Relaxed structures from a DFT study of CHCCHCCH adsorbed on Mo(321)

They can include metastable forms and reference structures, such as a clean host or a free molecule. Learned potentials proposed many of the starting structures, and made any amorphous part.

A slab (C5H3Mo66), relaxed in rev-vdW-DF2 with the first 30 atoms held:
74
Lattice="9.9571 0 0 -1.9914 11.1768 0 0 0 25" pbc="T T F"
Mo 0 0 6
Mo 7.966 1.863 6
Mo 5.974 3.726 6
Mo 3.983 5.588 6
Mo 1.991 7.451 6
Mo 0 9.314 6
Mo 2.987 0.532 6.841
Mo 0.996 2.395 6.841
Mo 8.961 4.258 6.841
Mo 6.97 6.121 6.841
Mo 4.978 7.983 6.841
Mo 2.987 9.846 6.841
Mo 5.974 1.065 7.683
Mo 3.983 2.927 7.683
Mo 1.991 4.79 7.683
Mo 0 6.653 7.683
Mo 7.966 8.516 7.683
Mo 5.974 10.379 7.683
Mo 8.961 1.597 8.525
Mo 6.97 3.46 8.525
Mo 4.978 5.322 8.525
Mo 2.987 7.185 8.525
Mo 0.996 9.048 8.525
Mo -0.996 10.911 8.525
Mo 3.983 0.266 9.366
Mo 1.991 2.129 9.366
Mo 0 3.992 9.366
Mo 7.966 5.854 9.366
Mo 5.974 7.717 9.366
Mo 3.983 9.58 9.366
Mo 6.986 0.799 10.238
Mo 4.995 2.653 10.207
Mo 3.006 4.518 10.216
Mo 1.017 6.385 10.215
Mo -0.979 8.239 10.223
Mo 6.989 10.108 10.216
Mo 7.985 3.178 11.041
Mo 5.989 5.031 11.032
Mo 0.039 1.313 11.057
Mo 4.023 6.896 11.07
Mo 2.035 8.764 11.073
Mo 0.041 10.61 11.072
Mo 3.009 1.849 11.886
Mo 1.051 3.728 11.893
Mo -0.961 5.571 11.903
Mo 6.995 7.43 11.916
Mo 5.021 9.287 11.911
Mo 3.024 11.164 11.924
Mo 8.015 0.486 12.797
Mo 5.996 2.42 12.804
Mo 4.006 4.245 12.765
Mo 2.038 6.145 12.776
Mo 0.009 7.94 12.792
Mo 8.001 9.831 12.785
Mo 1.002 1.063 13.476
Mo 8.975 2.897 13.498
Mo 6.932 4.875 13.527
Mo 4.947 6.696 13.499
Mo 2.963 8.515 13.505
Mo 1.001 10.371 13.496
Mo 3.873 1.588 14.233
Mo 1.957 3.458 14.225
Mo -0.027 5.286 14.245
Mo 7.935 7.184 14.313
Mo 5.971 8.991 14.262
Mo 4.071 10.928 14.258
C 7.255 1.704 14.7
C 5.837 1.836 15.001
C 8.113 3.954 15.182
C 8.181 2.555 15.511
C 8.014 5.316 15.555
H 5.628 2.426 15.915
H 8.787 2.139 16.322
H 7.661 5.542 16.576

A slab (C5H3Mo66), relaxed in rev-vdW-DF2 with the first 30 atoms held:
74
Lattice="9.9571 0 0 -1.9914 11.1768 0 0 0 25" pbc="T T F"
Mo 0 0 6
Mo 7.966 1.863 6
Mo 5.974 3.726 6
Mo 3.983 5.588 6
Mo 1.991 7.451 6
Mo 0 9.314 6
Mo 2.987 0.532 6.841
Mo 0.996 2.395 6.841
Mo 8.961 4.258 6.841
Mo 6.97 6.121 6.841
Mo 4.978 7.983 6.841
Mo 2.987 9.846 6.841
Mo 5.974 1.065 7.683
Mo 3.983 2.927 7.683
Mo 1.991 4.79 7.683
Mo 0 6.653 7.683
Mo 7.966 8.516 7.683
Mo 5.974 10.379 7.683
Mo 8.961 1.597 8.525
Mo 6.97 3.46 8.525
Mo 4.978 5.322 8.525
Mo 2.987 7.185 8.525
Mo 0.996 9.048 8.525
Mo -0.996 10.911 8.525
Mo 3.983 0.266 9.366
Mo 1.991 2.129 9.366
Mo 0 3.992 9.366
Mo 7.966 5.854 9.366
Mo 5.974 7.717 9.366
Mo 3.983 9.58 9.366
Mo 6.99 0.785 10.216
Mo 5.001 2.658 10.199
Mo 3.004 4.516 10.193
Mo 1.003 6.397 10.231
Mo -0.972 8.248 10.243
Mo 6.984 10.094 10.21
Mo 0.032 1.304 11.063
Mo 8.008 3.166 11.056
Mo 6.014 5.029 11.061
Mo 4.02 6.908 11.062
Mo 2.026 8.764 11.091
Mo 0.03 10.623 11.087
Mo 3.03 1.845 11.895
Mo 1.037 3.707 11.87
Mo -0.979 5.571 11.922
Mo 7.009 7.439 11.899
Mo 5.028 9.305 11.915
Mo 3.035 11.155 11.889
Mo 4.018 4.244 12.749
Mo 2.054 6.056 12.741
Mo 7.982 0.543 12.763
Mo 5.992 2.379 12.753
Mo 7.942 9.847 12.834
Mo 0.046 8.023 12.885
Mo 0.953 1.177 13.517
Mo 8.91 2.902 13.495
Mo 6.946 4.765 13.489
Mo 5.001 6.651 13.466
Mo 2.912 8.514 13.541
Mo 0.937 10.488 13.573
Mo 3.997 1.618 14.23
Mo 2.006 3.421 14.237
Mo 0.065 5.232 14.23
Mo 3.909 10.901 14.214
Mo 7.831 7.175 14.3
Mo 5.819 9.002 14.262
C 1.345 7.169 14.516
C -0.616 9.306 14.697
C -1.01 10.661 14.791
C 0.006 7.113 15.107
H 2.09 7.632 15.261
C -0.706 8.248 15.664
H -1.351 11.011 15.785
H -1.007 8.36 16.712

A slab (C5H3Mo66), relaxed in rev-vdW-DF2 with the first 30 atoms held:
74
Lattice="9.9571 0 0 -1.9914 11.1768 0 0 0 25" pbc="T T F"
Mo 0 0 6
Mo 7.966 1.863 6
Mo 5.974 3.726 6
Mo 3.983 5.588 6
Mo 1.991 7.451 6
Mo 0 9.314 6
Mo 2.987 0.532 6.841
Mo 0.996 2.395 6.841
Mo 8.961 4.258 6.841
Mo 6.97 6.121 6.841
Mo 4.978 7.983 6.841
Mo 2.987 9.846 6.841
Mo 5.974 1.065 7.683
Mo 3.983 2.927 7.683
Mo 1.991 4.79 7.683
Mo 0 6.653 7.683
Mo 7.966 8.516 7.683
Mo 5.974 10.379 7.683
Mo 8.961 1.597 8.525
Mo 6.97 3.46 8.525
Mo 4.978 5.322 8.525
Mo 2.987 7.185 8.525
Mo 0.996 9.048 8.525
Mo -0.996 10.911 8.525
Mo 3.983 0.266 9.366
Mo 1.991 2.129 9.366
Mo 0 3.992 9.366
Mo 7.966 5.854 9.366
Mo 5.974 7.717 9.366
Mo 3.983 9.58 9.366
Mo 6.994 0.795 10.206
Mo 5.002 2.661 10.201
Mo 2.996 4.523 10.232
Mo 1.018 6.378 10.217
Mo -0.971 8.238 10.222
Mo 6.989 10.104 10.208
Mo 4.01 6.9 11.043
Mo 0.043 1.305 11.068
Mo 8.012 3.178 11.075
Mo 6.004 5.046 11.064
Mo 2.027 8.751 11.078
Mo 0.036 10.623 11.062
Mo 3.024 1.822 11.892
Mo 1.029 3.71 11.92
Mo -0.95 5.6 11.93
Mo 7.014 7.427 11.889
Mo 5.015 9.292 11.899
Mo 3.03 11.161 11.889
Mo 7.987 0.521 12.757
Mo 6.005 2.377 12.76
Mo 4.033 4.222 12.753
Mo 2.019 6.146 12.84
Mo 0.024 7.987 12.79
Mo 7.998 9.836 12.763
Mo 0.964 1.048 13.505
Mo 9.005 2.905 13.492
Mo 6.978 4.732 13.53
Mo 4.943 6.719 13.523
Mo 2.959 8.624 13.491
Mo 0.957 10.418 13.493
Mo 3.963 1.538 14.225
Mo 2.064 3.425 14.232
Mo 5.951 9.082 14.216
Mo 3.969 10.919 14.229
Mo -0.034 5.362 14.266
Mo 7.886 7.167 14.293
C 3.458 5.25 14.693
C 2.047 5.484 15.039
C 5.896 5.522 15.214
C 7.222 5.641 15.647
C 4.537 5.679 15.575
H 1.894 6.002 16.004
H 4.276 6.218 16.498
H 7.588 5.17 16.569

A slab (C5H3Mo66), relaxed in rev-vdW-DF2 with the first 30 atoms held:
74
Lattice="9.9571 0 0 -1.9914 11.1768 0 0 0 25" pbc="T T F"
Mo 0 0 6
Mo 7.966 1.863 6
Mo 5.974 3.726 6
Mo 3.983 5.588 6
Mo 1.991 7.451 6
Mo 0 9.314 6
Mo 2.987 0.532 6.841
Mo 0.996 2.395 6.841
Mo 8.961 4.258 6.841
Mo 6.97 6.121 6.841
Mo 4.978 7.983 6.841
Mo 2.987 9.846 6.841
Mo 5.974 1.065 7.683
Mo 3.983 2.927 7.683
Mo 1.991 4.79 7.683
Mo 0 6.653 7.683
Mo 7.966 8.516 7.683
Mo 5.974 10.379 7.683
Mo 8.961 1.597 8.525
Mo 6.97 3.46 8.525
Mo 4.978 5.322 8.525
Mo 2.987 7.185 8.525
Mo 0.996 9.048 8.525
Mo -0.996 10.911 8.525
Mo 3.983 0.266 9.366
Mo 1.991 2.129 9.366
Mo 0 3.992 9.366
Mo 7.966 5.854 9.366
Mo 5.974 7.717 9.366
Mo 3.983 9.58 9.366
Mo 7.001 0.785 10.203
Mo 4.998 2.658 10.196
Mo 3.003 4.511 10.216
Mo 1.012 6.375 10.214
Mo -0.98 8.245 10.226
Mo 6.987 10.097 10.229
Mo 2.033 8.752 11.031
Mo 0.049 1.29 11.073
Mo 8.012 3.168 11.071
Mo 6.01 5.045 11.059
Mo 4.005 6.903 11.065
Mo 0.026 10.626 11.063
Mo 5.016 0.016 11.901
Mo 3.011 1.851 11.923
Mo 1.011 3.68 11.917
Mo -0.963 5.567 11.905
Mo 6.993 7.428 11.919
Mo 4.997 9.315 11.946
Mo 6.064 2.429 12.705
Mo 0.013 7.979 12.745
Mo 8.088 0.519 12.769
Mo 3.989 4.24 12.765
Mo 2.002 6.125 12.769
Mo 8.012 9.827 12.784
Mo 8.968 2.948 13.487
Mo 6.931 4.798 13.497
Mo 4.947 6.612 13.462
Mo 1.025 10.361 13.477
Mo 2.934 8.487 13.569
Mo 1.076 1.03 13.661
Mo -0.024 5.319 14.23
Mo 7.896 7.16 14.21
Mo 4.065 1.752 14.291
Mo 1.891 3.485 14.287
Mo 5.798 8.996 14.27
Mo 3.99 11.119 14.261
C 2.546 9.852 15.23
C 2.698 0.416 15.255
C 3.847 9.252 15.463
C 2.142 1.721 15.56
C 1.887 10.985 15.883
H 4.106 8.871 16.466
H 1.958 1.97 16.62
H 4.14 0.062 16.922

A slab (C5H3Mo66), relaxed in rev-vdW-DF2 with the first 30 atoms held:
74
Lattice="9.9571 0 0 -1.9914 11.1768 0 0 0 25" pbc="T T F"
Mo 0 0 6
Mo 7.966 1.863 6
Mo 5.974 3.726 6
Mo 3.983 5.588 6
Mo 1.991 7.451 6
Mo 0 9.314 6
Mo 2.987 0.532 6.841
Mo 0.996 2.395 6.841
Mo 8.961 4.258 6.841
Mo 6.97 6.121 6.841
Mo 4.978 7.983 6.841
Mo 2.987 9.846 6.841
Mo 5.974 1.065 7.683
Mo 3.983 2.927 7.683
Mo 1.991 4.79 7.683
Mo 0 6.653 7.683
Mo 7.966 8.516 7.683
Mo 5.974 10.379 7.683
Mo 8.961 1.597 8.525
Mo 6.97 3.46 8.525
Mo 4.978 5.322 8.525
Mo 2.987 7.185 8.525
Mo 0.996 9.048 8.525
Mo -0.996 10.911 8.525
Mo 3.983 0.266 9.366
Mo 1.991 2.129 9.366
Mo 0 3.992 9.366
Mo 7.966 5.854 9.366
Mo 5.974 7.717 9.366
Mo 3.983 9.58 9.366
Mo 6.991 0.789 10.221
Mo 4.991 2.639 10.226
Mo 3.002 4.513 10.199
Mo 1.009 6.394 10.217
Mo -0.975 8.246 10.223
Mo 6.992 10.107 10.216
Mo 6.02 5.005 11.048
Mo 4.039 6.886 11.027
Mo 0.021 10.617 11.043
Mo 0.042 1.309 11.077
Mo 8.002 3.166 11.073
Mo 2.01 8.772 11.078
Mo 2.991 1.832 11.94
Mo 1.022 3.743 11.939
Mo -0.974 5.589 11.89
Mo 7.005 7.432 11.9
Mo 5.036 9.312 11.873
Mo 3.004 11.148 11.933
Mo 4.046 4.217 12.735
Mo 7.995 0.533 12.793
Mo 5.984 2.323 12.806
Mo 2.121 6.12 12.763
Mo 7.98 9.848 12.765
Mo 0.022 7.947 12.867
Mo 5.013 6.646 13.428
Mo 0.973 1.105 13.498
Mo 8.933 2.949 13.491
Mo 6.912 4.751 13.5
Mo 3.095 8.505 13.47
Mo 0.875 10.387 13.582
Mo 1.993 3.615 14.233
Mo 5.959 9.052 14.224
Mo 3.915 1.638 14.295
Mo -0.25 5.391 14.297
Mo 7.8 7.126 14.27
Mo 3.902 10.799 14.295
C 1.269 7.146 14.547
C 1.734 5.83 14.992
C 2.129 9.52 15.122
C 1.1 8.484 15.211
C 2.022 10.914 15.504
H 2.399 5.807 15.871
H 0.367 8.527 16.033
H 1.546 11.148 16.473
